Relaxed crystal structures

Sr5Nb4O15 (P-3m1), relaxed in HSE06:
{"group": "P-3m1", "cell": {"a": 5.653, "c": 11.502}, "sites": [["Sr", "1a", 0, 0, 0], ["Sr", "2d", "1/3", "2/3", 0.2183], ["Sr", "2d", "1/3", "2/3", 0.561], ["Nb", "2c", 0, 0, 0.3195], ["Nb", "2d", "1/3", "2/3", 0.8945], ["O", "3e", 0.5, 0, 0], ["O", "6i", 0.1681, 0.8319, 0.3905], ["O", "6i", 0.1661, 0.8339, 0.8072]]}

Ra5Ta4O15 (P-3m1), relaxed in HSE06:
{"group": "P-3m1", "cell": {"a": 5.877, "c": 12.053}, "sites": [["Ra", "1a", 0, 0, 0], ["Ra", "2d", "1/3", "2/3", 0.2075], ["Ra", "2d", "1/3", "2/3", 0.57], ["Ta", "2c", 0, 0, 0.3104], ["Ta", "2d", "1/3", "2/3", 0.8971], ["O", "3e", 0.5, 0, 0], ["O", "6i", 0.1598, 0.8402, 0.382], ["O", "6i", 0.1715, 0.8285, 0.8114]]}
